Relaxed point defects in Zn2SiO4 (Pbca)

Each is one defect in a periodic cell, named by the atoms that it adds and removes. Nearby atoms may have rearranged, and its site needn't be the most stable one. Unless it was free, the lattice is the bulk crystal's, which may come from another functional.

One interstitial S atom (O64SSi16Zn32, charge -2), loosely relaxed in r2SCAN:
113
Lattice="-6.1082 0 -9.6774 -6.1082 0 9.6774 -6.1082 10.9045 0" pbc="T T T"
Si -11.373 9.58 -8.515
Zn -9.554 7.039 -7.831
O -11.166 8.309 -7.503
O -11.615 10.824 -7.483
O -8.862 5.064 -7.243
O -7.094 2.733 -6.812
Zn -8.821 1.778 -6.662
Si -6.851 4.066 -5.852
Zn -11.271 10.13 -5.679
Zn -9.959 4.677 -5.632
O -9.602 9.37 -5.056
O -13.12 9.811 -5.109
O -5.564 3.875 -4.852
O -8.121 4.314 -4.849
O -5.187 1.006 -4.658
O -8.729 1.452 -4.699
O -12.654 6.882 -4.745
O -10.037 6.468 -4.639
Zn -7.043 0.709 -4.12
Zn -8.179 6.136 -4.013
Si -3.885 1.311 -3.737
Si -10.019 1.359 -3.714
Si -11.37 6.757 -3.747
Zn -11.92 3.691 -3.139
Zn -9.5 9.113 -3.101
O -4.03 2.638 -2.792
O -10.218 2.723 -2.813
Zn -5.704 3.752 -2.845
O -11.174 8.115 -2.829
O -3.643 0.083 -2.671
O -11.635 5.558 -2.658
O -9.789 0.153 -2.636
O -5.551 5.717 -2.561
O -12.923 10.894 -2.317
O -7.215 2.523 -2.209
O -8.573 5.589 -2.19
O -14.204 8.118 -2.162
O -8.154 8.167 -2.062
Zn -8.793 3.675 -1.829
Zn -12.521 9.074 -1.804
Zn -6.445 9.146 -1.785
Si -7.019 1.2 -1.238
Si -14.438 6.8 -1.181
Si -8.385 6.82 -1.129
Zn -3.99 0.644 -0.856
Zn -10.154 0.687 -0.802
Zn -11.339 6.036 -0.797
Zn -5.208 6.164 -0.592
O -8.302 1.009 -0.257
O -2.171 1.084 -0.255
S -5.389 3.827 -0.295
O -5.731 1.123 -0.241
O -11.792 1.493 -0.203
O -13.147 6.527 -0.219
O -9.723 6.924 -0.199
O -15.718 7.049 -0.23
O -7.122 6.615 -0.135
O -8.824 3.969 0.129
O -2.609 4.06 0.182
O -12.669 9.338 0.172
O -6.562 9.431 0.178
O -16.207 9.835 0.185
O -10.056 9.778 0.193
O -11.423 4.347 0.292
Zn -14.339 10.125 0.726
Zn -7.136 4.769 0.774
Zn -8.223 10.201 0.759
Zn -13.243 4.859 1.017
Si -11.366 9.549 1.137
Si -10.072 4.09 1.164
Si -3.807 4.307 1.325
O -4.849 5.632 1.548
Zn -5.717 1.827 1.663
Zn -11.902 1.783 1.778
Zn -9.513 7.162 1.787
O -10.197 2.721 2.079
O -11.168 8.229 2.117
O -4.106 2.872 2.201
O -9.796 5.294 2.233
O -11.588 10.803 2.17
O -7.125 5.274 2.634
O -14.687 10.691 2.555
O -8.552 10.78 2.582
O -14.232 8.124 2.728
O -8.11 8.193 2.691
O -7.129 2.663 2.79
O -12.465 5.263 2.81
Zn -6.402 7.055 2.88
Zn -8.816 1.674 2.979
Zn -12.526 7.179 3.081
Si -14.421 9.488 3.631
Si -8.303 9.534 3.627
Si -7.022 4.046 3.687
Zn -11.253 10.225 3.994
Zn -10.109 4.741 4.087
O -13.109 9.804 4.546
O -5.638 4.036 4.57
O -9.604 9.425 4.612
O -8.268 4.253 4.729
O -5.218 1.075 5.035
O -8.701 1.398 4.951
O -10.072 6.539 5.077
O -12.682 7.002 5.05
Zn -7.053 0.643 5.585
Zn -8.201 6.112 5.601
Si -11.369 6.87 6.015
Zn -9.443 9.19 6.592
O -11.163 8.269 6.863
O -6.728 0.13 7.436
O -8.558 5.573 7.437
O -7.162 2.7 7.547
Zn -8.859 3.703 7.947
Si -6.974 1.365 8.485

One interstitial S atom (O64SSi16Zn32), loosely relaxed in r2SCAN:
113
Lattice="-6.1082 0 -9.6774 -6.1082 0 9.6774 -6.1082 10.9045 0" pbc="T T T"
Si -11.318 9.408 -8.579
Zn -9.438 7.092 -7.887
S -7.388 2.444 -7.728
O -11.173 8.031 -7.706
O -11.51 10.592 -7.474
O -9.769 5.231 -7.446
O -6.743 2.741 -6.217
Si -6.847 4.294 -5.695
Zn -10.042 4.773 -5.578
Zn -11.294 10.194 -5.592
O -13.162 9.841 -5.109
O -9.623 9.411 -5.035
O -8.221 4.516 -4.877
O -8.778 1.497 -4.796
O -5.545 4.28 -4.739
O -12.658 6.958 -4.667
O -5.198 1.062 -4.623
O -10.072 6.574 -4.618
Zn -7.092 0.778 -4.186
Zn -8.235 6.327 -3.968
Si -10.03 1.36 -3.763
Si -3.917 1.363 -3.677
Si -11.372 6.836 -3.676
Zn -11.866 3.738 -3.07
Zn -9.516 9.195 -3.051
O -10.195 2.705 -2.832
Zn -5.719 3.805 -2.816
O -11.185 8.193 -2.769
O -9.719 0.124 -2.741
O -4.096 2.698 -2.73
O -3.66 0.15 -2.613
O -11.62 5.616 -2.61
O -5.531 5.706 -2.5
O -6.748 0.157 -2.331
O -8.598 5.616 -2.185
O -7.168 2.721 -2.098
O -8.166 8.156 -2.087
O -14.214 8.144 -2.049
Zn -8.855 3.724 -1.839
Zn -12.559 9.202 -1.837
Zn -6.472 9.156 -1.848
Si -6.952 1.34 -1.226
Si -14.437 6.781 -1.132
Si -8.392 6.832 -1.118
Zn -9.992 0.539 -0.904
Zn -3.949 0.726 -0.784
Zn -11.351 6.114 -0.74
Zn -5.247 6.264 -0.672
O -11.621 1.393 -0.442
O -2.058 1.084 -0.271
O -5.647 1.464 -0.257
O -8.216 1.023 -0.244
O -15.745 6.933 -0.175
O -9.708 6.96 -0.167
O -13.184 6.46 -0.14
O -7.118 6.59 -0.137
O -8.749 3.954 0.147
O -2.765 4.005 0.084
O -12.631 9.399 0.142
O -6.524 9.404 0.127
O -11.346 4.361 0.242
O -5.323 4.428 0.199
O -16.124 9.728 0.17
O -10.037 9.844 0.18
Zn -8.164 10.206 0.742
Zn -7.145 4.773 0.793
Zn -14.288 10.146 0.773
Zn -13.235 4.637 0.879
Si -10.033 4.062 1.146
Si -4.022 4.079 1.113
Si -11.332 9.547 1.122
Zn -11.571 1.457 1.499
Zn -5.949 1.703 1.689
Zn -9.503 7.149 1.796
O -10.178 2.678 2.029
O -4.31 2.727 2.006
O -11.154 8.213 2.082
O -9.761 5.257 2.24
O -11.616 10.766 2.186
O -6.713 5.267 2.614
O -8.703 10.589 2.555
O -14.669 10.745 2.585
O -12.81 5.318 2.721
O -14.236 8.171 2.738
O -7.189 2.711 2.791
O -8.116 8.076 2.796
Zn -3.115 1.52 2.966
Zn -6.411 7.131 3.038
Zn -8.856 1.712 3.066
Zn -12.526 7.22 3.058
Si -6.925 4.064 3.693
Si -14.442 9.526 3.654
Si -8.351 9.451 3.665
Zn -11.281 10.144 4.022
Zn -10.013 4.805 4.107
O -5.601 3.957 4.64
O -9.643 9.356 4.649
O -13.132 9.801 4.575
O -8.194 4.372 4.671
O -5.222 1.058 4.981
O -8.73 1.497 5.016
O -12.65 6.993 5.047
O -10.035 6.581 5.118
Zn -7.068 0.691 5.517
Zn -8.181 6.178 5.64
Si -11.354 6.843 6.037
Zn -9.451 9.125 6.6
O -11.162 8.22 6.926
O -6.784 0.095 7.334
O -8.538 5.594 7.443
O -7.125 2.701 7.526
Zn -8.795 3.714 7.838
Si -6.902 1.325 8.395

One interstitial S atom (O64SSi16Zn32, charge +2), loosely relaxed in r2SCAN:
113
Lattice="-6.1082 0 -9.6774 -6.1082 0 9.6774 -6.1082 10.9045 0" pbc="T T T"
Si -11.415 9.545 -8.553
Zn -9.506 7.249 -7.913
O -11.226 8.19 -7.633
O -11.648 10.75 -7.482
O -9.821 5.408 -7.325
O -7.181 2.747 -6.923
Zn -8.845 1.74 -6.56
Si -6.977 4.084 -5.974
Zn -11.295 10.102 -5.679
Zn -10.08 4.827 -5.491
O -13.14 9.776 -5.063
O -5.664 3.951 -5.028
O -8.25 4.364 -4.995
O -9.621 9.413 -5.023
O -5.21 0.959 -4.707
O -12.649 6.985 -4.676
O -8.645 1.44 -4.629
O -10.041 6.604 -4.56
Zn -7.016 0.622 -4.033
Zn -8.205 6.159 -3.992
Si -3.927 1.289 -3.786
Si -9.955 1.339 -3.67
Si -11.366 6.892 -3.667
Zn -5.827 3.697 -3.071
Zn -11.624 3.834 -3.06
Zn -9.472 9.155 -3.077
O -4.132 2.717 -3.025
O -11.198 8.247 -2.752
O -10.105 2.686 -2.734
O -9.744 0.115 -2.605
O -3.648 0.159 -2.615
O -5.519 5.567 -2.601
O -11.613 5.684 -2.593
O -6.657 0.154 -2.164
O -8.585 5.6 -2.173
O -14.248 8.1 -2.115
O -8.141 8.167 -2.054
O -7.138 2.713 -2.031
Zn -12.615 9.141 -1.77
Zn -6.456 9.152 -1.807
Zn -8.789 3.723 -1.736
Si -14.433 6.74 -1.179
Si -7.017 1.368 -1.104
Si -8.323 6.821 -1.117
Zn -4.386 0.434 -0.901
Zn -10.115 0.652 -0.784
Zn -5.178 6.118 -0.772
Zn -11.24 6.182 -0.763
S -3.055 2.791 -0.62
O -2.086 1.497 -0.372
O -8.321 1.059 -0.199
O -11.729 1.527 -0.21
O -13.127 6.496 -0.239
O -7.013 6.546 -0.186
O -15.714 6.841 -0.177
O -5.765 1.449 -0.067
O -9.61 6.964 -0.124
O -8.696 3.947 0.226
O -11.285 4.382 0.219
O -12.702 9.391 0.198
O -6.625 9.478 0.154
O -16.218 9.775 0.182
O -10.111 9.82 0.254
O -5.219 4.397 0.351
O -2.605 3.891 0.537
Zn -13.072 4.842 0.832
Zn -7.099 4.797 0.848
Zn -14.369 10.179 0.785
Zn -8.305 9.868 0.914
Si -10.007 4.061 1.183
Si -11.427 9.508 1.205
Si -4.051 4.144 1.429
Zn -11.906 1.719 1.826
Zn -5.826 1.701 1.9
Zn -9.543 7.126 1.858
O -10.231 2.707 2.085
O -11.203 8.154 2.104
O -4.197 2.778 2.297
O -9.768 5.259 2.279
O -11.652 10.722 2.268
O -14.689 10.747 2.604
O -8.598 10.776 2.615
O -12.865 5.326 2.659
O -6.825 5.324 2.694
O -14.239 8.203 2.743
O -8.146 8.246 2.676
O -7.181 2.747 2.848
Zn -8.852 1.709 3.015
Zn -6.464 7.203 3.03
Zn -12.587 7.198 3.103
Si -14.427 9.544 3.683
Si -8.342 9.556 3.687
Si -6.971 4.096 3.764
Zn -10.117 4.75 4.108
Zn -11.269 10.178 4.094
O -13.128 9.812 4.629
O -5.63 4.007 4.673
O -9.625 9.371 4.67
O -8.249 4.354 4.79
O -8.688 1.431 4.987
O -5.146 1.071 5.062
O -10.088 6.535 5.067
O -12.684 6.942 5.055
Zn -7.004 0.704 5.574
Zn -8.24 6.424 5.631
Si -11.388 6.798 6.025
Zn -9.524 9.152 6.653
Zn -8.548 3.73 6.761
O -11.18 8.139 6.959
O -6.919 2.703 7.313
O -6.744 0.128 7.45
O -8.545 5.567 7.391
Si -6.775 1.461 8.352

One interstitial S atom (O64SSi16Zn32, charge +4), loosely relaxed in r2SCAN:
113
Lattice="-6.1082 0 -9.6774 -6.1082 0 9.6774 -6.1082 10.9045 0" pbc="T T T"
Si -11.391 9.557 -8.459
Zn -9.684 7.122 -7.891
O -9.817 5.247 -7.528
O -11.241 8.201 -7.543
O -11.566 10.79 -7.396
O -7.044 2.796 -6.811
Zn -8.745 1.841 -6.596
Si -6.993 4.249 -6.064
Zn -10.155 4.789 -5.688
Zn -11.23 10.258 -5.557
O -8.272 4.527 -5.122
O -5.675 4.362 -5.014
O -9.624 9.355 -4.985
O -13.054 9.887 -5.013
O -10.209 6.565 -4.679
O -5.165 1.177 -4.637
O -8.7 1.527 -4.63
O -12.788 6.975 -4.63
Zn -6.996 0.816 -4.022
Zn -8.47 6.155 -3.995
Si -3.877 1.391 -3.67
Si -11.471 6.861 -3.685
Si -9.962 1.437 -3.603
Zn -11.798 3.807 -3.018
Zn -9.563 9.2 -2.986
Zn -15.417 9.325 -3.007
O -11.211 8.189 -2.759
O -4.001 2.743 -2.733
O -10.174 2.787 -2.718
O -3.692 0.165 -2.608
O -11.672 5.663 -2.588
O -9.744 0.224 -2.532
O -5.507 5.295 -2.489
O -6.83 0.064 -2.216
O -8.587 5.611 -2.179
O -8.152 8.169 -2.096
O -7.217 2.594 -2.029
O -14.271 8.197 -1.999
Zn -8.78 3.731 -1.766
Zn -12.541 9.146 -1.764
Zn -5.514 3.449 -1.731
Zn -6.656 9.313 -1.667
Si -7.044 1.237 -1.112
Si -14.437 6.825 -1.12
Si -8.336 6.842 -1.133
Zn -3.936 0.715 -0.772
Zn -11.23 6.158 -0.786
Zn -5.201 6.25 -0.809
Zn -10.113 0.68 -0.684
O -5.65 1.495 -0.261
O -2.115 1.146 -0.163
O -7.006 6.566 -0.223
O -15.773 6.93 -0.192
O -8.258 1.003 -0.065
O -11.729 1.548 -0.086
O -13.139 6.559 -0.114
O -9.619 6.98 -0.149
O -2.585 3.941 0.104
O -5.202 4.292 0.115
O -8.621 3.921 0.196
O -11.23 4.352 0.17
O -12.671 9.401 0.212
O -10.041 9.887 0.228
O -6.6 9.475 0.258
O -16.192 9.791 0.276
Zn -13.086 4.503 0.669
Zn -7.055 4.837 0.833
Zn -14.352 10.124 0.85
Zn -8.229 10.295 0.88
Si -3.877 4.031 1.087
Si -9.933 4.108 1.129
Si -11.341 9.586 1.143
Zn -5.78 1.765 1.702
Zn -12.777 7.16 1.845
Zn -9.478 7.242 1.831
Zn -11.796 1.76 1.897
O -4.043 2.676 2.001
O -11.176 8.209 2.02
O -10.131 2.836 2.217
O -9.698 5.351 2.161
O -11.632 10.793 2.219
O -12.848 5.329 2.443
O -6.65 5.28 2.651
O -14.313 8.019 2.73
O -8.637 10.806 2.723
O -7.102 2.699 2.761
O -8.098 8.251 2.767
O -14.451 10.634 2.753
Zn -8.73 1.629 3.037
Zn -6.479 7.175 3.095
Si -6.885 4.037 3.694
Si -14.482 9.319 3.689
Si -8.224 9.561 3.741
Zn -9.906 4.421 3.831
Zn -10.715 10.686 3.842
O -5.597 3.916 4.677
O -8.184 4.276 4.655
O -9.521 9.446 4.739
O -13.181 9.268 4.846
O -8.665 1.453 5.034
O -5.166 1.112 5.123
O -10.128 6.293 5.083
S -11.941 8.313 5.094
O -12.68 6.839 5.283
Zn -8.266 6.082 5.608
Si -11.464 5.657 5.655
Zn -6.966 1.143 5.795
O -11.51 8.648 6.493
O -6.685 0.228 7.494
O -8.494 5.624 7.476
O -7.055 2.711 7.568
Zn -8.691 3.749 7.793
Si -6.907 1.411 8.602

One interstitial S atom (O64SSi16Zn32, charge -1, atomic moments summing to 0.8 μB), loosely relaxed in r2SCAN:
113
Lattice="-6.1082 0 -9.6774 -6.1082 0 9.6774 -6.1082 10.9045 0" pbc="T T T"
Si -11.382 9.531 -8.518
Zn -9.567 7.041 -7.884
O -11.178 8.203 -7.564
O -11.64 10.758 -7.465
O -9.081 5.191 -7.218
O -7.1 2.731 -6.837
Zn -8.815 1.766 -6.637
Si -6.851 4.064 -5.887
Zn -9.977 4.653 -5.556
Zn -11.285 10.172 -5.64
O -9.626 9.375 -5.069
O -13.137 9.814 -5.093
O -5.558 3.905 -4.902
O -8.119 4.316 -4.888
O -8.736 1.457 -4.682
O -12.661 6.908 -4.687
O -5.2 1.039 -4.645
O -10.043 6.472 -4.62
Zn -7.058 0.712 -4.1
Zn -8.179 6.143 -4.028
Si -3.89 1.328 -3.725
Si -10.026 1.354 -3.695
Si -11.361 6.764 -3.712
Zn -11.917 3.689 -3.085
Zn -9.484 9.123 -3.117
Zn -5.726 3.74 -2.907
O -10.215 2.718 -2.789
O -4.046 2.657 -2.781
O -11.146 8.116 -2.793
O -3.646 0.09 -2.674
O -9.788 0.146 -2.62
O -11.638 5.561 -2.636
O -5.521 5.687 -2.589
O -12.9 10.899 -2.306
O -7.209 2.527 -2.213
O -8.575 5.581 -2.207
O -14.183 8.111 -2.19
O -8.144 8.158 -2.09
Zn -8.792 3.674 -1.812
Zn -12.512 9.077 -1.805
Zn -6.451 9.151 -1.796
Si -7.017 1.203 -1.238
Si -14.413 6.818 -1.183
Si -8.37 6.815 -1.153
Zn -3.979 0.6 -0.845
Zn -10.148 0.674 -0.783
Zn -11.305 6.062 -0.793
Zn -5.183 6.258 -0.732
O -5.704 1.201 -0.254
S -5.443 3.722 -0.309
O -8.289 1.007 -0.25
O -2.17 1.068 -0.236
O -11.788 1.478 -0.18
O -13.125 6.535 -0.222
O -7.085 6.592 -0.192
O -9.685 6.925 -0.194
O -15.691 7.102 -0.24
O -8.778 3.963 0.146
O -2.569 4.016 0.215
O -12.668 9.365 0.164
O -6.57 9.404 0.174
O -16.209 9.823 0.206
O -10.057 9.772 0.213
O -11.374 4.35 0.264
Zn -14.346 10.118 0.744
Zn -7.129 4.824 0.808
Zn -8.217 10.191 0.779
Zn -13.186 4.84 0.935
O -4.894 5.472 1.136
Si -11.373 9.542 1.145
Si -10.044 4.076 1.159
Si -3.774 4.247 1.315
Zn -5.724 1.802 1.713
Zn -11.889 1.737 1.799
Zn -9.528 7.164 1.789
O -10.199 2.713 2.075
O -11.183 8.214 2.111
O -4.094 2.858 2.203
O -9.765 5.283 2.231
O -11.604 10.794 2.18
O -14.685 10.721 2.565
O -8.568 10.785 2.593
O -12.566 5.266 2.742
O -6.97 5.316 2.669
O -14.247 8.156 2.706
O -8.144 8.208 2.711
O -7.126 2.703 2.786
Zn -8.808 1.698 2.995
Zn -6.468 7.158 3.006
Zn -12.566 7.183 3.054
Si -14.435 9.505 3.63
Si -8.33 9.552 3.649
Si -6.986 4.065 3.708
Zn -11.282 10.22 4.013
Zn -10.08 4.748 4.08
O -5.629 4.004 4.622
O -9.628 9.436 4.629
O -13.134 9.804 4.568
O -8.252 4.289 4.718
O -8.706 1.425 4.966
O -12.67 6.981 5.028
O -5.225 1.072 5.052
O -10.056 6.545 5.062
Zn -7.065 0.653 5.603
Zn -8.205 6.12 5.636
Si -11.359 6.86 5.99
Zn -9.451 9.186 6.605
O -11.162 8.233 6.882
O -6.725 0.131 7.448
O -8.57 5.57 7.468
O -7.164 2.698 7.582
Zn -8.851 3.697 7.947
Si -6.971 1.354 8.509

One interstitial S atom (O64SSi16Zn32, charge +1, atomic moments summing to 0.8 μB), loosely relaxed in r2SCAN:
113
Lattice="-6.1082 0 -9.6774 -6.1082 0 9.6774 -6.1082 10.9045 0" pbc="T T T"
Si -11.323 9.418 -8.58
Zn -9.459 7.116 -7.866
S -7.471 2.319 -7.83
O -11.179 8.057 -7.685
O -11.54 10.622 -7.487
O -9.758 5.246 -7.421
O -6.833 2.742 -6.4
Si -6.894 4.276 -5.739
Zn -10.075 4.788 -5.558
Zn -11.283 10.219 -5.601
O -13.138 9.834 -5.092
O -9.629 9.421 -5.023
O -8.245 4.48 -4.896
O -8.75 1.509 -4.771
O -5.585 4.185 -4.807
O -12.677 6.952 -4.666
O -5.203 1.094 -4.625
O -10.08 6.58 -4.613
Zn -7.083 0.744 -4.145
Zn -8.243 6.31 -3.971
Si -10.016 1.362 -3.747
Si -3.918 1.374 -3.666
Si -11.386 6.839 -3.677
Zn -11.874 3.734 -3.066
Zn -9.529 9.195 -3.04
Zn -5.735 3.796 -2.852
O -10.201 2.703 -2.821
O -11.197 8.186 -2.755
O -9.709 0.113 -2.743
O -4.096 2.71 -2.717
O -3.671 0.157 -2.602
O -11.632 5.613 -2.616
O -5.524 5.689 -2.527
O -6.74 0.152 -2.303
O -8.598 5.609 -2.189
O -7.164 2.719 -2.091
O -14.227 8.147 -2.062
O -8.164 8.153 -2.093
Zn -6.475 9.159 -1.872
Zn -8.852 3.717 -1.831
Zn -12.567 9.197 -1.818
Si -6.943 1.346 -1.209
Si -14.436 6.799 -1.136
Si -8.372 6.826 -1.125
Zn -9.968 0.528 -0.907
Zn -3.944 0.711 -0.768
Zn -11.308 6.131 -0.772
Zn -5.224 6.26 -0.703
O -11.602 1.392 -0.457
O -8.207 1.036 -0.224
O -2.037 1.07 -0.237
O -5.634 1.472 -0.242
O -13.152 6.507 -0.17
O -7.088 6.573 -0.159
O -15.729 6.918 -0.157
O -9.68 6.957 -0.161
O -6.514 9.398 0.108
O -2.681 3.949 0.186
O -8.748 3.968 0.155
O -5.26 4.425 0.19
O -12.631 9.415 0.163
O -16.116 9.734 0.187
O -10.031 9.832 0.197
O -11.353 4.366 0.252
Zn -8.17 10.127 0.741
Zn -13.205 4.765 0.822
Zn -7.113 4.767 0.773
Zn -14.286 10.16 0.794
Si -11.331 9.551 1.138
Si -10.028 4.083 1.155
Si -4.009 4.085 1.163
Zn -11.504 1.47 1.464
Zn -5.969 1.704 1.688
Zn -9.502 7.16 1.806
O -4.322 2.74 2.05
O -10.183 2.706 2.052
O -11.159 8.214 2.096
O -9.778 5.277 2.247
O -11.57 10.781 2.205
O -6.71 5.267 2.604
O -8.615 10.662 2.563
O -14.668 10.756 2.605
O -12.859 5.303 2.681
O -8.096 8.132 2.739
O -14.241 8.181 2.745
O -7.197 2.715 2.783
Zn -6.422 7.134 3.041
Zn -12.541 7.217 3.047
Zn -3.271 1.479 3.055
Zn -8.858 1.722 3.088
Si -6.938 4.067 3.689
Si -14.445 9.531 3.67
Si -8.314 9.479 3.656
Zn -11.292 10.109 4.041
Zn -10.038 4.787 4.106
O -5.62 3.95 4.644
O -9.62 9.367 4.619
O -13.133 9.798 4.592
O -8.212 4.371 4.66
O -5.19 1.056 4.965
O -8.727 1.501 5.032
O -12.656 6.948 5.021
O -10.04 6.561 5.104
Zn -7.051 0.705 5.507
Zn -8.192 6.153 5.653
Si -11.36 6.833 6.016
Zn -9.454 9.117 6.572
O -11.172 8.216 6.893
O -6.789 0.104 7.328
O -8.549 5.581 7.473
O -7.132 2.713 7.56
Zn -8.805 3.708 7.87
Si -6.894 1.322 8.399

One interstitial S atom (O64SSi16Zn32, charge +3, atomic moments summing to 0.8 μB), loosely relaxed in r2SCAN:
113
Lattice="-6.1082 0 -9.6774 -6.1082 0 9.6774 -6.1082 10.9045 0" pbc="T T T"
Si -11.412 9.562 -8.555
Zn -9.499 7.266 -7.92
O -11.221 8.194 -7.657
O -11.648 10.755 -7.471
O -9.797 5.417 -7.302
O -7.198 2.75 -6.914
Zn -8.842 1.717 -6.534
Si -6.975 4.076 -5.954
Zn -11.305 10.119 -5.669
Zn -10.073 4.82 -5.458
O -5.647 3.937 -5.021
O -8.244 4.352 -4.97
O -9.626 9.423 -5.048
O -13.141 9.782 -5.044
O -5.207 0.985 -4.681
O -12.652 6.987 -4.693
O -8.654 1.435 -4.597
O -10.04 6.609 -4.563
Zn -7.015 0.624 -4.012
Zn -8.207 6.159 -3.985
Si -3.907 1.281 -3.778
Si -11.373 6.895 -3.68
Si -9.968 1.33 -3.644
Zn -5.798 3.705 -3.067
Zn -9.458 9.115 -3.124
O -4.087 2.698 -2.953
Zn -11.641 3.832 -3.046
O -11.204 8.248 -2.762
O -10.134 2.678 -2.705
O -9.759 0.122 -2.559
O -3.615 0.125 -2.646
O -5.508 5.57 -2.593
O -11.628 5.686 -2.609
O -8.583 5.597 -2.17
O -6.607 0.144 -2.144
O -14.264 8.062 -2.136
O -8.142 8.168 -2.054
O -7.111 2.711 -2.04
Zn -8.779 3.715 -1.753
Zn -12.643 9.105 -1.78
Zn -6.482 9.195 -1.807
Si -14.437 6.704 -1.191
Si -6.969 1.38 -1.101
Si -8.323 6.822 -1.118
Zn -4.473 0.221 -0.984
Zn -11.225 6.173 -0.789
Zn -5.189 6.162 -0.775
Zn -10.114 0.715 -0.74
S -3.11 2.84 -0.592
O -2.209 1.575 -0.4
O -13.123 6.466 -0.259
O -8.27 1.072 -0.191
O -11.798 1.534 -0.182
O -7.015 6.555 -0.18
O -15.705 6.819 -0.175
O -5.661 1.467 -0.108
O -9.609 6.956 -0.123
O -8.676 3.93 0.211
O -11.262 4.37 0.197
O -12.697 9.383 0.19
O -6.624 9.497 0.151
O -16.219 9.813 0.179
O -5.196 4.399 0.339
O -10.107 9.757 0.276
O -2.605 3.895 0.494
Zn -7.098 4.803 0.828
Zn -14.365 10.177 0.777
Zn -13.009 4.859 0.852
Zn -8.308 9.76 0.959
Si -9.987 4.048 1.165
Si -11.435 9.477 1.22
Si -4.069 4.176 1.46
Zn -11.906 1.724 1.869
Zn -5.81 1.681 1.886
Zn -9.551 7.115 1.858
O -10.219 2.696 2.064
O -11.213 8.133 2.125
O -4.167 2.768 2.256
O -9.749 5.247 2.26
O -11.652 10.708 2.265
O -14.67 10.759 2.595
O -8.603 10.766 2.625
O -12.864 5.32 2.679
O -6.771 5.318 2.667
O -14.23 8.211 2.727
O -8.15 8.252 2.675
O -7.155 2.744 2.829
Zn -8.832 1.717 3
Zn -6.452 7.207 3.014
Zn -12.598 7.197 3.128
Si -6.949 4.097 3.738
Si -14.427 9.549 3.665
Si -8.344 9.558 3.709
Zn -10.136 4.791 4.083
Zn -11.268 10.167 4.097
O -13.134 9.804 4.628
O -5.629 3.993 4.679
O -8.249 4.378 4.732
O -9.625 9.371 4.693
O -8.679 1.475 4.988
O -5.154 1.059 5.082
O -10.097 6.549 5.074
O -12.692 6.944 5.068
Zn -7.015 0.685 5.549
Zn -8.25 6.472 5.63
Si -11.396 6.809 6.038
Zn -8.545 3.75 6.602
Zn -9.551 9.163 6.686
O -11.206 8.149 6.979
O -6.999 2.809 7.414
O -8.56 5.529 7.379
O -6.805 0.185 7.452
Si -6.818 1.501 8.363
